Relaxed point defects in Zn2LiGaO4 (Pmn21)

Each is one defect in a periodic cell, named by the atoms that it adds and removes. Nearby atoms may have rearranged, and its site needn't be the most stable one. Unless it was free, the lattice is the bulk crystal's, which may come from another functional.

One O vacancy (Ga8Li8O31Zn16, charge +2), loosely relaxed in r2SCAN:
63
Lattice="6.415 5.4975 -5.116 6.415 -5.4975 -5.116 -6.415 5.4975 -5.116" pbc="T T T"
O 6.413 4.554 -13.502
Zn 4.823 3.689 -12.791
Zn 8.003 3.69 -12.79
O 3.197 0.94 -10.916
O 9.632 0.941 -10.915
O 1.553 3.698 -10.879
O 3.202 6.441 -10.937
O 6.415 0.819 -10.754
O 4.878 3.7 -10.823
O 7.95 3.701 -10.822
O 1.532 9.205 -10.83
Zn 1.579 1.827 -10.235
Zn 4.787 1.837 -10.225
Zn 8.041 1.838 -10.224
Li 3.194 4.586 -10.244
Ga 6.414 4.568 -10.247
Zn 1.613 7.336 -10.219
O 6.414 4.561 -8.391
O 3.167 -0.829 -8.306
O 9.659 -0.83 -8.305
O 4.705 1.816 -8.26
O 8.121 1.815 -8.259
O 3.161 4.648 -8.265
O 6.414 -0.949 -8.16
O -1.67 1.81 -8.248
O 1.666 1.811 -8.247
O -1.666 7.281 -8.242
O 1.664 7.283 -8.241
Zn 4.653 -1.921 -7.778
Zn 8.175 -1.922 -7.777
Li 6.413 1.095 -7.753
Li -0.001 0.895 -7.699
Ga 3.209 0.894 -7.673
Ga 9.618 0.894 -7.672
Zn 4.83 3.695 -7.682
Zn 7.997 3.694 -7.682
Ga -3.186 6.394 -7.647
Ga 3.183 6.395 -7.646
Li -0.001 6.729 -7.519
Zn -1.898 3.516 -7.449
Zn 1.893 3.517 -7.448
Ga 6.413 -0.887 -5.918
O 4.86 -1.8 -5.764
O -0.001 0.814 -5.751
O 3.211 0.944 -5.822
O 6.415 -4.653 -5.708
O 6.414 0.899 -5.747
O 4.882 3.707 -5.714
O -1.505 3.693 -5.591
O 1.504 3.695 -5.589
Zn 4.836 -3.671 -5.119
Li 3.219 -0.912 -5.127
Zn -1.581 1.737 -5.104
Zn 1.579 1.738 -5.103
Zn 4.799 1.839 -5.103
Li -3.257 4.615 -5.108
Li 3.254 4.615 -5.108
Ga 6.414 4.587 -5.125
Ga -0.002 4.602 -4.971
O 3.25 -0.85 -3.15
O -1.689 1.723 -3.148
O 1.686 1.723 -3.147
Li -0.001 0.888 -2.55

One interstitial O atom (Ga8Li8O33Zn16, charge -2), loosely relaxed in r2SCAN:
65
Lattice="6.415 5.4975 -5.116 6.415 -5.4975 -5.116 -6.415 5.4975 -5.116" pbc="T T T"
O 6.417 4.59 -13.488
Zn 4.769 3.779 -12.777
Zn 8.065 3.779 -12.776
O 3.164 0.971 -10.897
O 9.67 0.971 -10.898
O 1.619 3.776 -10.894
O 4.887 3.719 -10.796
O 7.947 3.719 -10.795
O 3.141 6.388 -10.826
O 1.532 9.134 -10.779
O 6.418 0.9 -10.747
Zn 4.777 1.831 -10.188
Zn 8.058 1.831 -10.187
Li 3.199 4.567 -10.185
Ga 6.417 4.601 -10.22
Zn 1.518 1.857 -10.121
Ga 0.002 4.43 -10.082
Zn 1.524 7.251 -10.138
O 0.003 2.732 -9.131
O 6.417 -0.98 -8.425
O 6.417 4.517 -8.367
O 3.281 -0.86 -8.301
O 9.553 -0.862 -8.302
O 4.85 1.775 -8.212
O 7.984 1.776 -8.212
O 3.188 4.647 -8.217
O 0.002 4.993 -8.222
O -1.719 7.382 -8.181
O 1.722 7.382 -8.181
O -1.927 1.72 -8.104
O 1.932 1.72 -8.105
Li 0.001 1.089 -7.807
Zn -1.46 3.648 -7.775
Zn 1.464 3.647 -7.775
Zn 4.847 -1.894 -7.688
Zn 7.987 -1.894 -7.689
Ga 3.386 0.835 -7.566
Li 6.417 0.826 -7.635
Ga 9.448 0.834 -7.567
Zn 4.785 3.659 -7.643
Zn 8.049 3.66 -7.642
Ga -3.214 6.41 -7.642
Ga 3.217 6.41 -7.642
Li 0.002 6.655 -7.546
O 4.801 -1.722 -5.778
O 6.417 0.736 -5.68
O 0.002 0.842 -5.735
O 3.279 0.891 -5.709
O 4.889 3.636 -5.663
O -1.517 3.71 -5.746
O 1.521 3.71 -5.745
Zn -1.626 1.825 -5.199
Zn 1.63 1.824 -5.199
Ga 0.002 4.605 -5.166
Li 3.22 -0.931 -5.069
Li -3.199 4.581 -5.145
Li 3.202 4.58 -5.147
Ga 6.417 4.557 -5.125
Zn 4.901 -3.641 -5.004
Zn 4.897 1.753 -5.021
O -1.672 1.743 -3.202
O 1.675 1.743 -3.202
O 3.231 -0.851 -3.101
Li 0.002 0.871 -2.613
O 0.001 0.731 -0.716

O in place of one Ga atom (Ga7Li8O33Zn16, charge +2, atomic moments summing to 0.8 μB), loosely relaxed in r2SCAN:
64
Lattice="6.415 5.4975 -5.116 6.415 -5.4975 -5.116 -6.415 5.4975 -5.116" pbc="T T T"
O 6.415 4.545 -13.485
Zn 4.797 3.713 -12.762
Zn 8.034 3.713 -12.762
O 3.206 0.926 -10.908
O 9.628 0.927 -10.909
O 1.808 3.55 -10.898
O 3.224 6.433 -10.94
O 6.417 0.841 -10.836
O 4.896 3.694 -10.801
O 7.939 3.694 -10.8
O 1.516 9.141 -10.828
Zn 1.573 1.737 -10.227
Zn 4.821 1.821 -10.227
Zn 8.013 1.821 -10.226
Li 3.294 4.621 -10.222
Ga 6.417 4.58 -10.216
Ga 0.001 10.037 -10.221
Zn 1.756 7.362 -10.141
O 0.001 4.846 -9.953
O 0 4.751 -8.542
O 6.415 -0.959 -8.392
O 6.416 4.561 -8.359
O 3.209 -0.833 -8.298
O 9.623 -0.833 -8.3
O -1.666 1.8 -8.265
O 1.667 1.801 -8.266
O 3.218 4.685 -8.275
O 4.751 1.776 -8.239
O 8.08 1.776 -8.238
O -1.704 7.313 -8.214
O 1.705 7.313 -8.214
Li 6.416 0.881 -7.801
Zn 4.809 -1.812 -7.717
Zn 8.023 -1.812 -7.719
Li 0.001 0.896 -7.685
Ga 3.208 0.908 -7.686
Ga 9.624 0.906 -7.686
Zn -1.701 3.65 -7.709
Zn 1.703 3.65 -7.708
Zn 4.819 3.667 -7.694
Zn 8.013 3.667 -7.693
Ga -3.239 6.428 -7.643
Ga 3.241 6.428 -7.644
Li 0.001 6.607 -7.63
O 4.615 -1.946 -5.779
O 3.195 0.935 -5.824
O -1.502 3.701 -5.773
O 1.506 3.701 -5.772
O 6.417 -4.713 -5.731
O 0.002 0.823 -5.729
O 4.904 3.643 -5.713
O 6.417 0.646 -5.303
Zn 4.845 -3.76 -5.11
Li 3.124 -0.876 -5.105
Zn -1.564 1.82 -5.14
Zn 1.567 1.82 -5.14
Li -3.204 4.57 -5.143
Ga 0.002 4.59 -5.142
Li 3.207 4.57 -5.144
Zn 4.661 1.865 -5.025
O 3.198 -0.813 -3.158
O -1.671 1.809 -3.17
O 1.673 1.808 -3.171
Li 0.001 0.906 -2.587

Zn in place of one O atom (Ga8Li8O31Zn17, charge -1, atomic moments summing to 0.6 μB), loosely relaxed in r2SCAN:
64
Lattice="6.415 5.4975 -5.116 6.415 -5.4975 -5.116 -6.415 5.4975 -5.116" pbc="T T T"
O 6.384 4.552 -13.49
Zn 4.837 3.578 -12.771
Zn 7.989 3.67 -12.732
O 3.16 6.484 -10.952
O 3.208 0.891 -10.925
O 9.653 0.907 -10.902
O 6.391 0.671 -10.782
O 4.899 3.578 -10.832
O 7.905 3.642 -10.764
O 1.495 3.712 -10.796
O 1.595 9.183 -10.82
Li 3.261 4.603 -10.505
Zn 1.572 1.769 -10.354
Zn 7.95 1.726 -10.259
Zn 4.835 1.705 -10.179
Ga 6.362 4.518 -10.177
Zn 1.567 7.311 -10.177
Ga 0.106 10.061 -10.23
Li 10.458 -0.406 -9.798
O 3.42 4.837 -8.677
O 1.578 1.764 -8.384
O -0.008 4.528 -8.449
O -1.714 1.768 -8.3
O 8.037 1.778 -8.275
O 6.376 4.517 -8.317
O -1.681 7.226 -8.266
O 6.344 -0.878 -8.213
O 3.11 -0.785 -8.245
O 9.639 -0.842 -8.186
O 4.657 1.8 -8.211
Zn 1.787 3.736 -8.207
O 1.645 7.281 -8.204
Zn 4.701 -1.765 -7.687
Zn 7.98 -1.83 -7.696
Li -0.041 0.906 -7.68
Li 6.349 0.962 -7.674
Ga 9.566 0.957 -7.663
Zn 8.017 3.658 -7.696
Ga -3.205 6.352 -7.665
Ga 3.194 6.37 -7.678
Ga 3.085 0.977 -7.627
Zn -1.567 3.659 -7.635
Zn 4.672 3.702 -7.645
Li -0.004 6.311 -7.637
Zn 2.316 3.952 -5.975
O 3.045 0.979 -5.755
O 6.344 -4.687 -5.722
O 4.805 -1.713 -5.708
O -0.077 0.761 -5.702
O 6.37 0.903 -5.718
O -1.562 3.666 -5.667
O 4.93 3.723 -5.635
Zn 4.826 -3.549 -5.156
Ga 6.356 -0.858 -5.186
Li 3.125 -0.907 -5.101
Zn -1.643 1.787 -5.063
Zn 4.719 1.815 -5.13
Li -3.185 4.578 -5.096
Zn 1.38 1.896 -5.006
Ga 0.072 4.371 -4.987
O 3.224 -0.891 -3.154
O -1.708 1.847 -3.085
O 1.646 1.738 -3.023
Li -0.07 0.876 -2.554

Zn in place of one Li atom (Ga20Li19O80Zn41, charge +1), relaxed in r2SCAN:
160
Lattice="-12.83 0 0 -6.415 -5.4975 10.232 -6.415 10.9949 5.116" pbc="T T T"
O -12.829 -0.944 1.863
O -6.415 -0.935 1.863
O -9.628 -0.836 1.96
O -3.202 -0.836 1.959
O -14.503 1.793 1.973
O -11.156 1.793 1.974
O -8.102 1.803 1.971
O -4.728 1.803 1.97
Zn -12.83 0.918 2.54
Li -6.414 0.92 2.54
Ga -9.592 0.901 2.573
Ga -3.237 0.901 2.572
Zn -14.455 3.723 2.565
Zn -11.205 3.723 2.565
Zn -8.022 3.686 2.563
Zn -4.809 3.685 2.562
O -16.031 0.944 4.422
O -9.63 0.944 4.423
O -16.032 6.43 4.421
O -9.629 6.429 4.421
O -14.357 -1.79 4.53
O -11.305 -1.79 4.53
O -7.946 -1.79 4.533
O -4.885 -1.79 4.532
O -12.831 0.837 4.521
O -6.416 0.838 4.51
O -14.352 3.692 4.529
O -11.309 3.691 4.53
O -7.945 3.697 4.536
O -4.885 3.697 4.536
O -12.83 6.323 4.515
O -6.416 6.325 4.518
O -17.712 9.19 4.542
O -14.357 9.196 4.534
O -11.303 9.196 4.534
O -7.948 9.19 4.543
Li -16.041 -0.913 5.112
Ga -12.831 -0.94 5.145
Li -9.621 -0.913 5.112
Ga -6.415 -0.911 5.117
Zn -8.002 1.82 5.124
Zn -4.828 1.82 5.123
Li -16.038 4.582 5.11
Ga -12.83 4.583 5.134
Li -9.623 4.582 5.11
Ga -6.415 4.577 5.124
Zn -17.647 7.296 5.109
Zn -14.423 7.315 5.112
Zn -11.238 7.315 5.113
Zn -8.015 7.296 5.108
Li -16.031 10.077 5.101
Ga -12.83 10.078 5.119
Li -9.63 10.077 5.1
Ga -6.414 10.062 5.085
Zn -14.46 1.841 5.159
Zn -11.203 1.841 5.159
O -12.83 -0.93 6.989
O -6.415 -0.938 6.978
O -6.415 4.548 6.98
O -12.83 4.55 6.988
O -14.506 -3.695 7.094
O -11.153 -3.696 7.093
O -8.096 -3.7 7.106
O -4.733 -3.7 7.105
O -16.032 -0.83 7.077
O -9.628 -0.831 7.077
O -17.56 1.793 7.093
O -14.502 1.796 7.11
O -11.155 1.797 7.11
O -8.097 1.792 7.094
O -16.033 4.657 7.078
O -9.627 4.657 7.078
O -17.567 7.282 7.089
O -14.509 7.29 7.09
O -11.149 7.29 7.09
O -8.092 7.282 7.089
Zn -17.63 -1.811 7.662
Zn -14.447 -1.818 7.685
Zn -11.213 -1.819 7.683
Zn -8.03 -1.811 7.662
Ga -16.038 0.913 7.693
Li -12.829 0.917 7.688
Ga -9.62 0.913 7.693
Li -6.413 0.916 7.664
Zn -17.633 3.675 7.674
Zn -14.441 3.684 7.699
Zn -11.218 3.684 7.699
Zn -8.027 3.675 7.675
Li -19.244 6.396 7.663
Ga -16.031 6.404 7.683
Li -12.829 6.409 7.672
Ga -9.626 6.404 7.683
Zn -17.601 9.137 7.681
Zn -8.059 9.138 7.68
Zn -14.432 9.166 7.671
Zn -11.227 9.166 7.67
O -16.031 -4.559 9.542
O -9.63 -4.559 9.542
O -16.036 0.949 9.548
O -9.622 0.948 9.548
O -16.035 6.447 9.542
O -9.624 6.446 9.542
O -12.831 -4.664 9.632
O -17.715 -1.785 9.649
O -7.947 -1.785 9.649
O -19.244 0.841 9.635
O -12.829 0.84 9.645
O -20.774 3.708 9.65
O -17.716 3.709 9.65
O -19.246 6.339 9.633
O -12.83 6.339 9.645
O -6.415 -4.658 9.675
O -14.357 -1.791 9.656
O -11.303 -1.791 9.655
O -14.356 3.71 9.669
O -11.303 3.71 9.67
Zn -17.63 -3.659 10.177
Zn -14.415 -3.672 10.222
Zn -11.246 -3.673 10.222
Zn -8.031 -3.66 10.176
Ga -19.246 -0.905 10.231
Li -16.032 -0.902 10.219
Ga -12.83 -0.907 10.244
Li -9.629 -0.902 10.219
Zn -20.838 1.83 10.234
Zn -17.65 1.831 10.233
Zn -14.421 1.826 10.24
Zn -11.236 1.826 10.239
Ga -19.245 4.588 10.236
Li -16.04 4.59 10.226
Li -9.62 4.59 10.226
Zn -20.841 7.311 10.235
Zn -17.65 7.31 10.234
Zn -14.423 7.324 10.239
Zn -11.237 7.323 10.238
Ga -12.83 4.594 10.259
O -19.245 -0.958 12.091
O -12.83 -0.941 12.101
O -19.245 4.557 12.095
O -12.83 4.561 12.122
O -16.032 -0.837 12.187
O -9.629 -0.837 12.187
O -20.921 1.789 12.209
O -17.567 1.79 12.208
O -14.507 1.793 12.217
O -11.151 1.793 12.216
O -22.448 4.661 12.197
O -16.042 4.661 12.197
Ga -22.452 0.915 12.795
Li -19.244 0.911 12.777
Ga -16.037 0.915 12.795
Li -12.829 0.911 12.781
Zn -20.852 3.672 12.788
Zn -17.638 3.672 12.787
Zn -14.45 3.673 12.785
Zn -11.21 3.673 12.784
Ga -22.445 6.41 12.794
Li -19.244 6.408 12.777
Ga -16.044 6.41 12.793
Li -12.829 6.415 12.791

Li in place of one Zn atom (Ga20Li21O80Zn39, charge -1), relaxed in r2SCAN:
160
Lattice="-12.83 0 0 -6.415 -5.4975 10.232 -6.415 10.9949 5.116" pbc="T T T"
O -12.833 -0.958 1.87
O -6.416 -0.946 1.867
O -9.62 -0.846 1.971
O -3.209 -0.838 1.962
O -14.517 1.797 1.981
O -11.168 1.782 1.983
O -8.088 1.789 1.987
O -4.741 1.794 1.985
Li -12.81 0.92 2.523
Ga -9.654 0.926 2.534
Zn -11.222 3.632 2.504
Zn -14.437 3.677 2.546
Li -6.421 0.907 2.552
Ga -3.207 0.912 2.564
Zn -8.034 3.666 2.552
Zn -4.805 3.675 2.56
O -16.039 0.935 4.426
O -9.618 0.928 4.414
O -16.041 6.44 4.434
O -9.621 6.448 4.432
O -14.363 -1.806 4.535
O -11.306 -1.804 4.539
O -7.937 -1.803 4.542
O -4.885 -1.801 4.525
O -12.837 0.826 4.518
O -6.41 0.826 4.526
O -14.363 3.701 4.534
O -11.303 3.705 4.518
O -7.941 3.695 4.537
O -4.885 3.696 4.542
O -12.836 6.338 4.523
O -6.415 6.324 4.524
O -17.723 9.189 4.541
O -14.36 9.203 4.542
O -11.305 9.21 4.539
O -7.934 9.202 4.546
Li -16.043 -0.922 5.113
Ga -12.835 -0.921 5.122
Li -9.621 -0.918 5.101
Ga -6.406 -0.924 5.135
Zn -14.425 1.817 5.111
Zn -11.229 1.818 5.08
Zn -8.017 1.804 5.102
Zn -4.819 1.811 5.121
Li -16.038 4.584 5.109
Ga -12.827 4.58 5.107
Li -9.626 4.582 5.092
Ga -6.416 4.576 5.126
Zn -17.657 7.323 5.125
Zn -14.429 7.326 5.123
Zn -11.239 7.326 5.111
Zn -8.001 7.33 5.116
Li -16.052 10.117 5.11
Ga -12.837 10.097 5.125
Li -9.614 10.093 5.107
Ga -6.401 10.128 5.121
O -12.835 -0.951 6.983
O -6.407 -0.953 6.989
O -6.414 4.549 6.987
O -12.832 4.55 6.97
O -14.521 -3.708 7.098
O -11.15 -3.706 7.1
O -8.092 -3.701 7.096
O -4.733 -3.702 7.074
O -16.048 -0.844 7.08
O -9.621 -0.842 7.078
O -17.565 1.79 7.1
O -14.514 1.788 7.092
O -11.15 1.79 7.074
O -8.093 1.788 7.088
O -16.038 4.657 7.082
O -9.622 4.654 7.068
O -17.567 7.283 7.103
O -14.51 7.291 7.101
O -11.152 7.288 7.088
O -8.092 7.284 7.093
Zn -17.637 -1.853 7.748
Zn -14.454 -1.831 7.68
Zn -11.22 -1.823 7.676
Zn -8.018 -1.821 7.694
Ga -16.039 0.899 7.687
Li -12.83 0.906 7.66
Ga -9.625 0.91 7.674
Li -6.414 0.898 7.674
Zn -17.631 3.669 7.681
Zn -14.439 3.669 7.669
Zn -11.221 3.668 7.662
Zn -8.029 3.667 7.673
Li -19.246 6.405 7.671
Ga -16.036 6.406 7.688
Li -12.83 6.404 7.658
Ga -9.623 6.404 7.673
Zn -17.633 9.178 7.669
Zn -14.446 9.181 7.681
Zn -11.219 9.172 7.669
Zn -8.026 9.17 7.67
O -16.033 0.944 9.546
O -9.628 0.947 9.535
O -16.037 6.435 9.547
O -9.623 6.432 9.527
O -6.405 -4.655 9.624
O -16.047 -4.565 9.562
O -12.833 -4.648 9.645
O -9.618 -4.541 9.552
O -19.254 0.836 9.644
O -12.829 0.838 9.636
O -14.357 3.701 9.648
O -11.303 3.701 9.641
O -19.25 6.327 9.642
O -12.83 6.33 9.624
O -17.707 -1.789 9.678
O -14.353 -1.792 9.654
O -11.298 -1.789 9.654
O -7.952 -1.784 9.665
O -20.776 3.697 9.652
O -17.718 3.696 9.66
Li -17.649 -3.676 10.243
Zn -14.478 -3.685 10.23
Zn -11.235 -3.672 10.237
Zn -7.95 -3.685 10.224
Ga -19.219 -0.935 10.24
Li -16.059 -0.936 10.224
Ga -12.831 -0.914 10.241
Li -9.619 -0.909 10.228
Zn -20.84 1.81 10.24
Zn -17.656 1.802 10.237
Zn -14.424 1.82 10.239
Zn -11.237 1.824 10.236
Ga -19.249 4.578 10.244
Li -16.037 4.581 10.231
Ga -12.829 4.585 10.237
Li -9.626 4.588 10.227
Zn -20.854 7.309 10.248
Zn -17.653 7.312 10.24
Zn -14.419 7.314 10.241
Zn -11.23 7.314 10.237
O -19.251 -0.924 12.108
O -12.83 -0.939 12.102
O -19.249 4.554 12.103
O -12.83 4.555 12.093
O -16.034 -0.829 12.205
O -9.629 -0.83 12.201
O -20.933 1.805 12.219
O -17.563 1.802 12.217
O -14.508 1.803 12.216
O -11.152 1.801 12.212
O -22.461 4.671 12.19
O -16.034 4.667 12.202
Ga -22.457 0.917 12.806
Li -19.247 0.918 12.781
Ga -16.036 0.914 12.804
Li -12.83 0.914 12.785
Zn -20.875 3.694 12.798
Zn -17.631 3.684 12.794
Zn -14.436 3.686 12.809
Zn -11.216 3.69 12.804
Li -19.256 6.413 12.79
Ga -16.031 6.416 12.813
Li -12.814 6.418 12.816
Ga -22.474 6.417 12.853
